Relaxed structures from a DFT study of the etch step (*O)3Si(OH) + HCl(g) → (*O)3SiCl + H2O(g) (HCl replacing OH) on amorphous SiO2 with 1.4 free OH per nm²

They can include metastable forms, forms that only their symmetry keeps from distorting, and reference structures, such as a clean host or a free molecule. Many lattices were held, and may come from another functional. Learned potentials proposed many of the starting structures, and made any amorphous part.

A slab (1 Cl, 9 H, 58 O and 29 Si atoms), relaxed in r2SCAN+rVV10 with the first 34 atoms held:
97
Lattice="12.0481 0 0 -0.1842 12.0409 0 0 0 25" pbc="T T F"
H 6.495 8.504 6
H 1.397 2.37 6.221
H 5.891 4.253 6.189
H 11.44 11.547 6.235
O 0.269 11.591 6.618
O 0.771 2.226 6.933
O 8.161 3.645 7.092
H 10.633 4.226 7.212
Si 6.606 3.958 7.436
Si 6.571 8.685 7.449
Si 0.771 0.764 7.654
O 7.192 10.182 7.744
H 2.94 4.14 7.884
Si 9.444 3.98 8.027
O 5.941 2.668 8.148
O 7.549 7.546 8.092
O 5.076 8.57 8.086
O 2.237 0.405 8.21
O 6.488 5.182 8.481
O 9.145 0.083 8.704
O 11.695 0.874 8.784
O 9.067 5.368 8.81
O 3.884 10.753 8.875
O 9.703 2.679 8.951
Si 7.654 6.183 8.968
Si 7.948 10.878 9.001
Si 3.326 0.06 9.347
Si 10.2 1.178 9.301
Si 4.285 9.267 9.312
O 8.806 9.659 9.647
O 2.968 8.441 9.835
O 6.863 11.426 10.101
O 5.329 9.28 10.562
O 2.308 11.819 10.685
Si 2.973 4.293 9.355
O 3.059 5.887 9.525
Si 5.339 2.509 9.635
O 4.485 1.143 9.652
O 4.329 3.7 10.005
O 1.739 3.641 10.205
O 6.588 2.662 10.649
O 7.39 6.405 10.553
Si 2.859 7.043 10.606
O 10.471 1.082 10.87
O 1.402 6.81 11.284
Si 9.107 9.53 11.281
O 9.171 3.256 11.533
O 4.093 7.122 11.67
O 10.522 10.169 11.733
Si 7.071 11.629 11.682
O 8.119 0.944 11.828
Si 7.738 2.521 11.75
Si 1.368 3.324 11.766
O 9.013 7.996 11.788
Si 10.455 2.305 11.921
O 11.81 3.167 11.884
Si 7.738 7.009 12.013
Si 5.049 8.421 11.953
O 7.945 10.335 12.086
Si 2.03 0.296 12.162
O 2.096 1.937 12.23
O 6.445 7.855 12.533
O 0.315 11.913 12.496
O 5.791 11.937 12.639
O 1.791 4.633 12.675
Si 1.209 6.17 12.766
O 4.319 9.387 13.014
Si 11.337 10.763 13.016
O 8.06 5.88 13.137
O 7.23 2.966 13.192
O 10.198 1.607 13.335
O 2.829 11.643 13.254
O 11.749 6.119 13.364
O 0.227 9.553 13.557
O 1.956 7.302 13.699
Si 3.618 10.445 14.021
O 10.271 11.344 14.148
Si 9.341 0.53 14.243
Si 6.266 0.089 14.275
O 7.701 11.737 14.291
Si 1.209 8.587 14.417
Si 8.296 5.681 14.747
Si 7.543 2.643 14.756
O 2.482 9.562 14.868
O 4.861 11.177 14.861
O 6.254 1.584 14.992
Si 11.424 6.353 14.965
O 9.817 6.132 15.109
O 8.825 1.75 15.264
O 7.824 4.182 15.273
H 6.45 6.794 15.415
O 0.117 7.787 15.386
O 7.398 6.769 15.574
O 0.039 5.188 15.879
H 8.182 8.277 16.256
H 0.829 5.412 16.375
Cl 8.807 9.317 16.723

A slab (1 Cl, 9 H, 58 O and 29 Si atoms), relaxed in r2SCAN+rVV10 with the first 34 atoms held:
97
Lattice="12.0481 0 0 -0.1842 12.0409 0 0 0 25" pbc="T T F"
H 6.495 8.504 6
H 1.397 2.37 6.221
H 5.891 4.253 6.189
H 11.44 11.547 6.235
O 0.269 11.591 6.618
O 0.771 2.226 6.933
O 8.161 3.645 7.092
H 10.633 4.226 7.212
Si 6.606 3.958 7.436
Si 6.571 8.685 7.449
Si 0.771 0.764 7.654
O 7.192 10.182 7.744
H 2.94 4.14 7.884
Si 9.444 3.98 8.027
O 5.941 2.668 8.148
O 7.549 7.546 8.092
O 5.076 8.57 8.086
O 2.237 0.405 8.21
O 6.488 5.182 8.481
O 9.145 0.083 8.704
O 11.695 0.874 8.784
O 9.067 5.368 8.81
O 3.884 10.753 8.875
O 9.703 2.679 8.951
Si 7.654 6.183 8.968
Si 7.948 10.878 9.001
Si 3.326 0.06 9.347
Si 10.2 1.178 9.301
Si 4.285 9.267 9.312
O 8.806 9.659 9.647
O 2.968 8.441 9.835
O 6.863 11.426 10.101
O 5.329 9.28 10.562
O 2.308 11.819 10.685
Si 2.998 4.292 9.355
O 3.096 5.887 9.513
O 4.484 1.138 9.649
Si 5.347 2.495 9.63
O 4.353 3.695 10.012
O 1.762 3.649 10.204
O 6.629 2.591 10.601
O 7.379 6.404 10.558
Si 2.867 7.035 10.596
O 10.46 1.084 10.87
O 1.415 6.789 11.267
Si 9.096 9.516 11.28
O 9.169 3.243 11.547
Si 7.739 2.503 11.745
O 4.103 7.12 11.662
O 10.508 10.167 11.719
Si 7.065 11.616 11.687
Si 1.381 3.334 11.764
O 8.999 7.983 11.791
O 8.131 0.921 11.901
Si 10.471 2.311 11.923
O 11.819 3.179 11.854
Si 5.034 8.429 11.948
Si 7.749 6.964 12.033
O 7.926 10.313 12.088
Si 2.017 0.303 12.155
O 2.098 1.94 12.226
O 0.294 11.935 12.476
O 6.437 7.859 12.563
O 5.775 11.92 12.629
O 1.807 4.635 12.677
Si 1.221 6.172 12.763
O 4.316 9.382 13.025
Si 11.315 10.783 12.997
O 7.136 2.981 13.13
O 7.976 5.893 13.208
O 2.811 11.64 13.247
O 10.25 1.613 13.34
O 11.761 6.115 13.337
O 0.227 9.592 13.536
O 1.95 7.332 13.671
Si 3.594 10.446 14.021
O 10.215 11.347 14.111
Si 9.297 0.56 14.19
H 6.469 7.421 14.17
Si 6.236 0.095 14.267
O 7.667 11.726 14.324
Si 1.187 8.6 14.397
Si 7.451 2.692 14.698
O 6.193 1.597 14.95
Si 8.165 5.791 14.927
O 9.691 6.444 14.894
Si 11.307 6.429 14.887
O 2.464 9.568 14.867
O 4.842 11.172 14.859
O 6.734 6.913 14.99
O 8.755 1.809 15.164
O 7.685 4.217 15.213
O 0.068 7.818 15.331
O 11.851 5.208 15.805
H 6.618 7.35 15.85
H 11.381 5.004 16.617
Cl 8.109 6.172 17.138

A slab (1 Cl, 9 H, 58 O and 29 Si atoms), relaxed in r2SCAN+rVV10 with the first 34 atoms held:
97
Lattice="12.0481 0 0 -0.1842 12.0409 0 0 0 25" pbc="T T F"
H 6.495 8.504 6
H 1.397 2.37 6.221
H 5.891 4.253 6.189
H 11.44 11.547 6.235
O 0.269 11.591 6.618
O 0.771 2.226 6.933
O 8.161 3.645 7.092
H 10.633 4.226 7.212
Si 6.606 3.958 7.436
Si 6.571 8.685 7.449
Si 0.771 0.764 7.654
O 7.192 10.182 7.744
H 2.94 4.14 7.884
Si 9.444 3.98 8.027
O 5.941 2.668 8.148
O 7.549 7.546 8.092
O 5.076 8.57 8.086
O 2.237 0.405 8.21
O 6.488 5.182 8.481
O 9.145 0.083 8.704
O 11.695 0.874 8.784
O 9.067 5.368 8.81
O 3.884 10.753 8.875
O 9.703 2.679 8.951
Si 7.654 6.183 8.968
Si 7.948 10.878 9.001
Si 3.326 0.06 9.347
Si 10.2 1.178 9.301
Si 4.285 9.267 9.312
O 8.806 9.659 9.647
O 2.968 8.441 9.835
O 6.863 11.426 10.101
O 5.329 9.28 10.562
O 2.308 11.819 10.685
Si 3.073 4.281 9.361
O 3.161 5.878 9.513
O 4.48 1.131 9.64
Si 5.383 2.451 9.63
O 4.436 3.686 10.034
O 1.84 3.63 10.202
O 6.723 2.351 10.533
O 7.353 6.404 10.551
Si 2.872 7.025 10.585
O 10.389 1.071 10.877
O 1.408 6.755 11.22
Si 9.101 9.482 11.262
O 9.147 3.207 11.599
O 10.539 10.101 11.621
O 11.818 3.192 11.73
Si 1.385 3.33 11.742
O 4.093 7.116 11.667
Si 7.045 11.569 11.706
Si 7.723 2.476 11.77
O 8.983 7.956 11.783
Si 10.496 2.307 11.931
Si 5.009 8.433 11.949
Si 7.714 6.963 12.027
Si 1.978 0.293 12.144
O 7.942 10.292 12.081
O 8.155 0.872 12.163
O 2.062 1.93 12.234
O 0.252 11.917 12.411
O 6.421 7.885 12.56
O 5.726 11.875 12.593
O 1.774 4.631 12.669
Si 1.176 6.165 12.724
Si 11.253 10.78 12.923
O 6.922 3.063 12.998
O 4.26 9.375 13.012
O 7.91 5.886 13.195
O 2.745 11.622 13.248
O 11.709 6.102 13.284
O 10.364 1.627 13.354
O 1.879 7.346 13.622
O 0.147 9.618 13.554
Si 9.143 0.588 13.937
O 10.037 11.332 13.89
Si 3.521 10.424 14.016
H 6.483 7.498 14.176
Si 6.156 0.064 14.254
Si 1.108 8.595 14.375
O 7.557 11.684 14.38
Si 7.251 2.738 14.567
O 6.039 1.609 14.835
Si 11.256 6.389 14.844
O 4.762 11.15 14.849
O 8.594 1.884 14.855
Si 8.092 5.775 14.911
O 9.641 6.372 14.867
O 2.394 9.545 14.856
O 6.742 6.986 14.994
O 7.486 4.235 15.149
O -0.002 7.787 15.293
O 11.834 5.179 15.752
H 6.654 7.428 15.855
H 11.323 4.898 16.515
Cl 8.079 6.088 17.119

A slab (1 Cl, 9 H, 58 O and 29 Si atoms), relaxed in r2SCAN+rVV10 with the first 34 atoms held:
97
Lattice="12.0481 0 0 -0.1842 12.0409 0 0 0 25" pbc="T T F"
H 6.495 8.504 6
H 1.397 2.37 6.221
H 5.891 4.253 6.189
H 11.44 11.547 6.235
O 0.269 11.591 6.618
O 0.771 2.226 6.933
O 8.161 3.645 7.092
H 10.633 4.226 7.212
Si 6.606 3.958 7.436
Si 6.571 8.685 7.449
Si 0.771 0.764 7.654
O 7.192 10.182 7.744
H 2.94 4.14 7.884
Si 9.444 3.98 8.027
O 5.941 2.668 8.148
O 7.549 7.546 8.092
O 5.076 8.57 8.086
O 2.237 0.405 8.21
O 6.488 5.182 8.481
O 9.145 0.083 8.704
O 11.695 0.874 8.784
O 9.067 5.368 8.81
O 3.884 10.753 8.875
O 9.703 2.679 8.951
Si 7.654 6.183 8.968
Si 7.948 10.878 9.001
Si 3.326 0.06 9.347
Si 10.2 1.178 9.301
Si 4.285 9.267 9.312
O 8.806 9.659 9.647
O 2.968 8.441 9.835
O 6.863 11.426 10.101
O 5.329 9.28 10.562
O 2.308 11.819 10.685
Si 2.98 4.289 9.354
O 3.064 5.883 9.524
Si 5.343 2.506 9.636
O 4.483 1.144 9.651
O 4.34 3.703 10.009
O 1.748 3.631 10.2
O 6.599 2.64 10.643
O 7.394 6.398 10.555
Si 2.855 7.041 10.601
O 10.467 1.076 10.87
O 1.399 6.806 11.275
Si 9.109 9.529 11.278
O 9.175 3.247 11.531
O 4.096 7.111 11.667
O 10.524 10.17 11.726
Si 7.07 11.623 11.683
Si 7.741 2.516 11.755
Si 1.375 3.319 11.763
O 9.018 7.996 11.781
O 8.122 0.935 11.858
Si 10.46 2.3 11.921
O 11.815 3.161 11.879
Si 7.74 7.013 12.014
Si 5.05 8.423 11.954
O 7.949 10.334 12.086
Si 2.028 0.293 12.163
O 2.099 1.933 12.232
O 6.45 7.867 12.515
O 0.31 11.917 12.496
O 5.785 11.924 12.636
O 1.79 4.634 12.664
Si 1.201 6.166 12.759
O 4.301 9.379 13.008
Si 11.332 10.765 13.011
H 4.691 5.441 13.089
O 8.082 5.906 13.15
O 7.233 2.976 13.187
O 10.213 1.609 13.341
O 11.736 6.109 13.345
O 2.819 11.632 13.256
O 0.218 9.559 13.563
O 1.943 7.302 13.686
O 5.044 5.072 13.907
Si 3.605 10.432 14.025
O 10.25 11.339 14.138
Si 9.321 0.532 14.225
Si 6.252 0.081 14.273
O 7.687 11.72 14.308
Si 1.194 8.577 14.416
H 4.786 5.713 14.579
Si 7.513 2.652 14.749
Si 8.269 5.674 14.754
Si 11.416 6.336 14.949
O 2.467 9.551 14.871
O 4.85 11.167 14.859
O 6.238 1.578 14.979
O 9.81 6.094 15.118
O 8.804 1.752 15.246
O 7.84 4.173 15.288
O 0.084 7.776 15.362
Cl 7.107 6.982 15.792
O 0.139 5.246 15.87
H 11.77 4.389 15.99

A slab (1 Cl, 9 H, 58 O and 29 Si atoms), relaxed in r2SCAN+rVV10 with the first 34 atoms held:
97
Lattice="12.0481 0 0 -0.1842 12.0409 0 0 0 25" pbc="T T F"
H 6.495 8.504 6
H 1.397 2.37 6.221
H 5.891 4.253 6.189
H 11.44 11.547 6.235
O 0.269 11.591 6.618
O 0.771 2.226 6.933
O 8.161 3.645 7.092
H 10.633 4.226 7.212
Si 6.606 3.958 7.436
Si 6.571 8.685 7.449
Si 0.771 0.764 7.654
O 7.192 10.182 7.744
H 2.94 4.14 7.884
Si 9.444 3.98 8.027
O 5.941 2.668 8.148
O 7.549 7.546 8.092
O 5.076 8.57 8.086
O 2.237 0.405 8.21
O 6.488 5.182 8.481
O 9.145 0.083 8.704
O 11.695 0.874 8.784
O 9.067 5.368 8.81
O 3.884 10.753 8.875
O 9.703 2.679 8.951
Si 7.654 6.183 8.968
Si 7.948 10.878 9.001
Si 3.326 0.06 9.347
Si 10.2 1.178 9.301
Si 4.285 9.267 9.312
O 8.806 9.659 9.647
O 2.968 8.441 9.835
O 6.863 11.426 10.101
O 5.329 9.28 10.562
O 2.308 11.819 10.685
Si 2.983 4.294 9.356
O 3.073 5.887 9.521
Si 5.341 2.503 9.632
O 4.486 1.14 9.651
O 4.34 3.698 10.009
O 1.749 3.637 10.202
O 6.603 2.623 10.635
O 7.395 6.402 10.554
Si 2.864 7.04 10.606
O 10.453 1.073 10.873
O 1.408 6.797 11.275
Si 9.113 9.524 11.274
O 9.17 3.242 11.545
O 4.101 7.119 11.665
O 10.534 10.165 11.7
Si 7.067 11.617 11.683
Si 7.735 2.514 11.755
Si 1.377 3.325 11.765
O 9.018 7.995 11.787
O 8.115 0.932 11.893
Si 10.463 2.298 11.923
O 11.815 3.156 11.875
Si 7.741 7.007 12.016
Si 5.05 8.419 11.956
O 7.96 10.338 12.088
Si 2.029 0.299 12.161
O 2.103 1.937 12.228
O 6.458 7.874 12.526
O 0.305 11.93 12.485
O 5.782 11.917 12.636
O 1.79 4.63 12.673
Si 1.207 6.167 12.765
O 4.313 9.388 13.011
Si 11.342 10.76 12.985
O 7.198 2.99 13.177
O 8.074 5.898 13.15
O 10.213 1.605 13.345
O 11.742 6.113 13.347
O 2.819 11.638 13.254
O 0.238 9.568 13.532
O 1.944 7.311 13.683
Si 3.598 10.432 14.022
O 10.236 11.315 14.104
Si 9.314 0.504 14.187
Si 6.242 0.076 14.271
O 7.677 11.709 14.321
Si 1.194 8.582 14.409
Si 7.5 2.659 14.735
Si 8.27 5.689 14.771
O 2.464 9.56 14.868
O 4.845 11.169 14.863
O 6.237 1.579 14.97
Si 11.425 6.343 14.955
O 9.813 6.122 15.115
O 8.794 1.738 15.229
O 7.849 4.161 15.277
O 0.067 7.808 15.344
H 7.302 7.568 15.513
O 7.247 6.615 15.611
O 0.173 5.29 15.873
H 11.821 4.446 16.129
H 10.055 2.348 16.244
Cl 11.097 2.535 17.019

A slab (1 Cl, 9 H, 58 O and 29 Si atoms), relaxed in r2SCAN+rVV10 with the first 34 atoms held:
97
Lattice="12.0481 0 0 -0.1842 12.0409 0 0 0 25" pbc="T T F"
H 6.495 8.504 6
H 1.397 2.37 6.221
H 5.891 4.253 6.189
H 11.44 11.547 6.235
O 0.269 11.591 6.618
O 0.771 2.226 6.933
O 8.161 3.645 7.092
H 10.633 4.226 7.212
Si 6.606 3.958 7.436
Si 6.571 8.685 7.449
Si 0.771 0.764 7.654
O 7.192 10.182 7.744
H 2.94 4.14 7.884
Si 9.444 3.98 8.027
O 5.941 2.668 8.148
O 7.549 7.546 8.092
O 5.076 8.57 8.086
O 2.237 0.405 8.21
O 6.488 5.182 8.481
O 9.145 0.083 8.704
O 11.695 0.874 8.784
O 9.067 5.368 8.81
O 3.884 10.753 8.875
O 9.703 2.679 8.951
Si 7.654 6.183 8.968
Si 7.948 10.878 9.001
Si 3.326 0.06 9.347
Si 10.2 1.178 9.301
Si 4.285 9.267 9.312
O 8.806 9.659 9.647
O 2.968 8.441 9.835
O 6.863 11.426 10.101
O 5.329 9.28 10.562
O 2.308 11.819 10.685
Si 2.975 4.294 9.354
O 3.064 5.887 9.522
Si 5.339 2.508 9.634
O 4.485 1.142 9.652
O 4.331 3.7 10.006
O 1.74 3.641 10.202
O 6.589 2.658 10.648
O 7.391 6.405 10.553
Si 2.859 7.041 10.605
O 10.47 1.082 10.87
O 1.402 6.801 11.278
Si 9.108 9.531 11.281
O 9.171 3.256 11.532
O 4.093 7.122 11.668
O 10.523 10.168 11.732
Si 7.071 11.629 11.682
O 8.12 0.944 11.835
Si 7.738 2.521 11.75
Si 1.371 3.326 11.764
O 9.012 7.997 11.788
Si 10.456 2.306 11.919
O 11.811 3.168 11.884
Si 7.736 7.012 12.012
Si 5.047 8.422 11.954
O 7.947 10.337 12.086
Si 2.029 0.296 12.161
O 2.096 1.937 12.228
O 6.444 7.858 12.531
O 0.312 11.918 12.494
O 5.79 11.938 12.637
O 1.793 4.631 12.674
Si 1.212 6.169 12.766
O 4.317 9.389 13.014
Si 11.338 10.765 13.014
O 8.058 5.884 13.139
O 7.229 2.971 13.191
O 10.202 1.618 13.339
O 2.825 11.643 13.255
O 11.75 6.11 13.361
O 0.228 9.561 13.562
O 1.953 7.311 13.686
Si 3.612 10.442 14.024
O 10.267 11.351 14.141
Si 9.337 0.533 14.236
Si 6.261 0.087 14.274
O 7.697 11.741 14.292
Si 1.205 8.583 14.419
Si 8.288 5.683 14.748
Si 7.535 2.644 14.754
O 2.478 9.561 14.87
O 4.858 11.177 14.86
O 6.25 1.584 14.989
Si 11.428 6.348 14.963
O 9.817 6.11 15.117
O 8.824 1.756 15.262
O 7.818 4.182 15.275
O 0.104 7.783 15.37
H 6.443 6.765 15.477
O 7.399 6.772 15.581
O 0.133 5.257 15.896
H 11.745 4.414 16.041
H 8.194 8.297 16.261
Cl 8.845 9.328 16.706

A slab (1 Cl, 9 H, 58 O and 29 Si atoms), relaxed in r2SCAN+rVV10 with the first 34 atoms held:
97
Lattice="12.0481 0 0 -0.1842 12.0409 0 0 0 25" pbc="T T F"
H 6.495 8.504 6
H 1.397 2.37 6.221
H 5.891 4.253 6.189
H 11.44 11.547 6.235
O 0.269 11.591 6.618
O 0.771 2.226 6.933
O 8.161 3.645 7.092
H 10.633 4.226 7.212
Si 6.606 3.958 7.436
Si 6.571 8.685 7.449
Si 0.771 0.764 7.654
O 7.192 10.182 7.744
H 2.94 4.14 7.884
Si 9.444 3.98 8.027
O 5.941 2.668 8.148
O 7.549 7.546 8.092
O 5.076 8.57 8.086
O 2.237 0.405 8.21
O 6.488 5.182 8.481
O 9.145 0.083 8.704
O 11.695 0.874 8.784
O 9.067 5.368 8.81
O 3.884 10.753 8.875
O 9.703 2.679 8.951
Si 7.654 6.183 8.968
Si 7.948 10.878 9.001
Si 3.326 0.06 9.347
Si 10.2 1.178 9.301
Si 4.285 9.267 9.312
O 8.806 9.659 9.647
O 2.968 8.441 9.835
O 6.863 11.426 10.101
O 5.329 9.28 10.562
O 2.308 11.819 10.685
Si 2.978 4.292 9.355
O 3.064 5.886 9.521
Si 5.34 2.506 9.633
O 4.485 1.141 9.652
O 4.337 3.7 10.007
O 1.747 3.632 10.201
O 6.598 2.639 10.64
O 7.393 6.402 10.554
Si 2.861 7.04 10.605
O 10.448 1.068 10.871
O 1.406 6.801 11.28
Si 9.115 9.528 11.275
O 9.173 3.243 11.548
O 4.1 7.118 11.663
O 10.533 10.164 11.714
Si 7.068 11.621 11.683
Si 7.732 2.526 11.76
Si 1.374 3.319 11.764
O 9.016 7.997 11.788
O 8.101 0.944 11.891
Si 10.46 2.291 11.924
O 11.814 3.15 11.871
Si 7.737 7.011 12.012
Si 5.048 8.419 11.955
O 7.963 10.343 12.086
Si 2.03 0.294 12.163
O 2.101 1.933 12.23
O 6.456 7.875 12.526
O 0.309 11.92 12.492
O 5.783 11.905 12.64
O 1.79 4.627 12.669
Si 1.21 6.163 12.766
O 4.309 9.383 13.012
Si 11.34 10.758 13.001
O 8.066 5.896 13.146
O 7.204 3.015 13.183
O 10.22 1.585 13.338
O 2.822 11.635 13.257
O 11.748 6.106 13.356
O 0.232 9.557 13.546
O 1.947 7.303 13.689
Si 3.602 10.43 14.025
O 10.246 11.313 14.129
Si 9.324 0.509 14.215
Si 6.252 0.065 14.274
O 7.686 11.697 14.326
Si 1.197 8.575 14.415
Si 7.521 2.641 14.73
Si 8.26 5.697 14.762
O 2.466 9.555 14.872
O 4.85 11.161 14.867
O 6.243 1.575 14.96
Si 11.41 6.338 14.954
O 9.791 6.163 15.117
O 8.803 1.74 15.226
O 7.879 4.155 15.294
O 0.076 7.79 15.354
O 7.218 6.596 15.608
H 7.297 7.551 15.563
O 0.095 5.206 15.839
H 11.612 4.661 16.434
H 9.159 3.784 16.861
Cl 10.01 3.723 17.831

A slab (1 Cl, 9 H, 58 O and 29 Si atoms), relaxed in r2SCAN+rVV10 with the first 34 atoms held:
97
Lattice="12.0481 0 0 -0.1842 12.0409 0 0 0 25" pbc="T T F"
H 6.495 8.504 6
H 1.397 2.37 6.221
H 5.891 4.253 6.189
H 11.44 11.547 6.235
O 0.269 11.591 6.618
O 0.771 2.226 6.933
O 8.161 3.645 7.092
H 10.633 4.226 7.212
Si 6.606 3.958 7.436
Si 6.571 8.685 7.449
Si 0.771 0.764 7.654
O 7.192 10.182 7.744
H 2.94 4.14 7.884
Si 9.444 3.98 8.027
O 5.941 2.668 8.148
O 7.549 7.546 8.092
O 5.076 8.57 8.086
O 2.237 0.405 8.21
O 6.488 5.182 8.481
O 9.145 0.083 8.704
O 11.695 0.874 8.784
O 9.067 5.368 8.81
O 3.884 10.753 8.875
O 9.703 2.679 8.951
Si 7.654 6.183 8.968
Si 7.948 10.878 9.001
Si 3.326 0.06 9.347
Si 10.2 1.178 9.301
Si 4.285 9.267 9.312
O 8.806 9.659 9.647
O 2.968 8.441 9.835
O 6.863 11.426 10.101
O 5.329 9.28 10.562
O 2.308 11.819 10.685
Si 2.972 4.294 9.355
O 3.058 5.887 9.525
Si 5.339 2.51 9.635
O 4.485 1.143 9.652
O 4.329 3.7 10.005
O 1.738 3.641 10.205
O 6.587 2.664 10.65
O 7.389 6.407 10.552
Si 2.858 7.043 10.606
O 10.472 1.082 10.869
O 1.403 6.811 11.285
Si 9.106 9.531 11.281
O 9.171 3.255 11.532
O 4.094 7.122 11.669
O 10.521 10.169 11.734
Si 7.071 11.629 11.682
O 8.119 0.944 11.825
Si 7.738 2.52 11.75
Si 1.368 3.324 11.767
O 9.013 7.997 11.788
Si 10.455 2.304 11.921
O 11.81 3.167 11.885
Si 7.739 7.009 12.012
Si 5.05 8.421 11.953
O 7.944 10.334 12.086
Si 2.03 0.296 12.162
O 2.096 1.937 12.23
O 6.445 7.853 12.535
O 0.315 11.913 12.497
O 5.791 11.939 12.64
O 1.791 4.633 12.676
Si 1.21 6.17 12.768
O 4.321 9.387 13.015
Si 11.337 10.763 13.017
O 8.062 5.878 13.134
O 7.232 2.963 13.194
O 10.196 1.607 13.335
O 2.83 11.643 13.254
O 11.75 6.119 13.366
O 0.228 9.553 13.557
O 1.956 7.302 13.7
Si 3.619 10.445 14.022
O 10.272 11.344 14.15
Si 9.343 0.529 14.245
Si 6.267 0.09 14.276
O 7.701 11.739 14.289
Si 1.209 8.587 14.418
Si 8.298 5.681 14.744
Si 7.546 2.643 14.757
O 2.482 9.562 14.869
O 4.862 11.178 14.861
O 6.257 1.584 14.995
Si 11.425 6.353 14.966
O 9.818 6.131 15.11
O 8.827 1.749 15.268
O 7.83 4.182 15.272
H 6.461 6.847 15.34
O 0.117 7.788 15.387
O 7.393 6.77 15.563
O 0.044 5.19 15.878
H 8.189 8.268 16.236
H 0.808 5.422 16.409
Cl 8.819 9.311 16.69

A slab (1 Cl, 7 H, 57 O and 29 Si atoms), relaxed in r2SCAN+rVV10 with the first 34 atoms held:
94
Lattice="12.0481 0 0 -0.1842 12.0409 0 0 0 25" pbc="T T F"
H 6.495 8.504 6
H 1.397 2.37 6.221
H 5.891 4.253 6.189
H 11.44 11.547 6.235
O 0.269 11.591 6.618
O 0.771 2.226 6.933
O 8.161 3.645 7.092
H 10.633 4.226 7.212
Si 6.606 3.958 7.436
Si 6.571 8.685 7.449
Si 0.771 0.764 7.654
O 7.192 10.182 7.744
H 2.94 4.14 7.884
Si 9.444 3.98 8.027
O 5.941 2.668 8.148
O 7.549 7.546 8.092
O 5.076 8.57 8.086
O 2.237 0.405 8.21
O 6.488 5.182 8.481
O 9.145 0.083 8.704
O 11.695 0.874 8.784
O 9.067 5.368 8.81
O 3.884 10.753 8.875
O 9.703 2.679 8.951
Si 7.654 6.183 8.968
Si 7.948 10.878 9.001
Si 3.326 0.06 9.347
Si 10.2 1.178 9.301
Si 4.285 9.267 9.312
O 8.806 9.659 9.647
O 2.968 8.441 9.835
O 6.863 11.426 10.101
O 5.329 9.28 10.562
O 2.308 11.819 10.685
Si 2.98 4.293 9.354
O 3.067 5.886 9.52
Si 5.341 2.505 9.634
O 4.485 1.142 9.652
O 4.337 3.699 10.007
O 1.746 3.635 10.201
O 6.596 2.64 10.644
O 7.397 6.399 10.555
Si 2.862 7.04 10.603
O 10.461 1.074 10.87
O 1.404 6.797 11.275
Si 9.112 9.527 11.278
O 9.171 3.246 11.543
O 4.095 7.119 11.666
O 10.529 10.166 11.721
Si 7.069 11.621 11.683
Si 7.735 2.517 11.758
Si 1.373 3.32 11.761
O 9.018 7.995 11.787
O 8.116 0.938 11.869
Si 10.459 2.297 11.921
O 11.812 3.159 11.876
Si 7.735 7.017 12.012
Si 5.045 8.421 11.955
O 7.957 10.339 12.087
Si 2.03 0.293 12.163
O 2.096 1.933 12.23
O 6.452 7.874 12.515
O 0.311 11.916 12.495
O 5.789 11.921 12.642
O 1.789 4.626 12.673
Si 1.21 6.164 12.761
O 4.305 9.389 13.007
Si 11.337 10.759 13.007
O 7.213 2.982 13.189
O 8.057 5.899 13.151
O 10.219 1.6 13.339
O 2.822 11.639 13.259
O 11.745 6.104 13.351
O 0.223 9.555 13.559
O 1.944 7.306 13.685
Si 3.607 10.434 14.025
O 10.254 11.329 14.136
Si 9.328 0.52 14.221
Si 6.257 0.073 14.278
O 7.692 11.714 14.315
Si 1.2 8.577 14.416
Si 7.528 2.642 14.748
Si 8.277 5.679 14.756
O 2.468 9.557 14.871
O 4.851 11.169 14.865
O 6.248 1.575 14.981
Si 11.424 6.34 14.952
O 9.813 6.104 15.112
O 8.817 1.747 15.242
O 7.841 4.17 15.278
O 0.088 7.78 15.364
Cl 7.075 6.955 15.773
O 0.135 5.254 15.886
H 11.772 4.393 15.997
